Relaxed structures: MgHgO2

Hydrostatic pressure was applied to MgHgO2. The atoms and the lattice relaxed at each pressure.

MgHgO2 (R-3m), relaxed in MS0 (VASP):
{"group": "R-3m", "cell": {"a": 3.204, "c": 18.054}, "sites": [["Hg", "3b", 0, 0, 0.5], ["Mg", "3a", 0, 0, 0], ["O", "6c", 0, 0, 0.3896]]}

MgHgO2 (R-3m), at 4 GPa, relaxed in PBEsol (Quantum ESPRESSO) (doubtful: two programs disagree under PBEsol):
{"group": "R-3m", "cell": {"a": 3.145, "c": 17.924}, "sites": [["Hg", "3b", 0, 0, 0.5], ["Mg", "3a", 0, 0, 0], ["O", "6c", 0, 0, 0.3904]]}

MgHgO2 (R-3m), at 4 GPa, relaxed in MS0 (VASP):
{"group": "R-3m", "cell": {"a": 3.15, "c": 17.984}, "sites": [["Hg", "3b", 0, 0, 0.5], ["Mg", "3a", 0, 0, 0], ["O", "6c", 0, 0, 0.3897]]}

MgHgO2 (R-3m), at 8 GPa, relaxed in PBEsol (Quantum ESPRESSO) (doubtful: two programs disagree under PBEsol):
{"group": "R-3m", "cell": {"a": 3.098, "c": 17.864}, "sites": [["Hg", "3b", 0, 0, 0.5], ["Mg", "3a", 0, 0, 0], ["O", "6c", 0, 0, 0.3905]]}

MgHgO2 (R-3m), at 8 GPa, relaxed in MS0 (VASP):
{"group": "R-3m", "cell": {"a": 3.104, "c": 17.922}, "sites": [["Hg", "3b", 0, 0, 0.5], ["Mg", "3a", 0, 0, 0], ["O", "6c", 0, 0, 0.3898]]}

MgHgO2 (R-3m), at 12 GPa, relaxed in HSE06 (VASP) (doubtful: two programs disagree under PBEsol):
{"group": "R-3m", "cell": {"a": 3.075, "c": 17.866}, "sites": [["Hg", "3b", 0, 0, 0.5], ["Mg", "3a", 0, 0, 0], ["O", "6c", 0, 0, 0.3905]]}

MgHgO2 (R-3m), at 12 GPa, relaxed in PBEsol (Quantum ESPRESSO) (doubtful: two programs disagree under PBEsol):
{"group": "R-3m", "cell": {"a": 3.058, "c": 17.809}, "sites": [["Hg", "3b", 0, 0, 0.5], ["Mg", "3a", 0, 0, 0], ["O", "6c", 0, 0, 0.3906]]}

MgHgO2 (R-3m), at 12 GPa, relaxed in r2SCAN (VASP) (doubtful: two programs disagree under PBEsol):
{"group": "R-3m", "cell": {"a": 3.062, "c": 17.922}, "sites": [["Hg", "3b", 0, 0, 0.5], ["Mg", "3a", 0, 0, 0], ["O", "6c", 0, 0, 0.39]]}

MgHgO2 (R-3m), at 12 GPa, relaxed in MS0 (VASP):
{"group": "R-3m", "cell": {"a": 3.065, "c": 17.868}, "sites": [["Hg", "3b", 0, 0, 0.5], ["Mg", "3a", 0, 0, 0], ["O", "6c", 0, 0, 0.3899]]}

MgHgO2 (R-3m), at 16 GPa, relaxed in PBEsol (Quantum ESPRESSO) (doubtful: two programs disagree under PBEsol):
{"group": "R-3m", "cell": {"a": 3.023, "c": 17.76}, "sites": [["Hg", "3b", 0, 0, 0.5], ["Mg", "3a", 0, 0, 0], ["O", "6c", 0, 0, 0.3907]]}

MgHgO2 (R-3m), at 16 GPa, relaxed in MS0 (VASP):
{"group": "R-3m", "cell": {"a": 3.03, "c": 17.819}, "sites": [["Hg", "3b", 0, 0, 0.5], ["Mg", "3a", 0, 0, 0], ["O", "6c", 0, 0, 0.39]]}
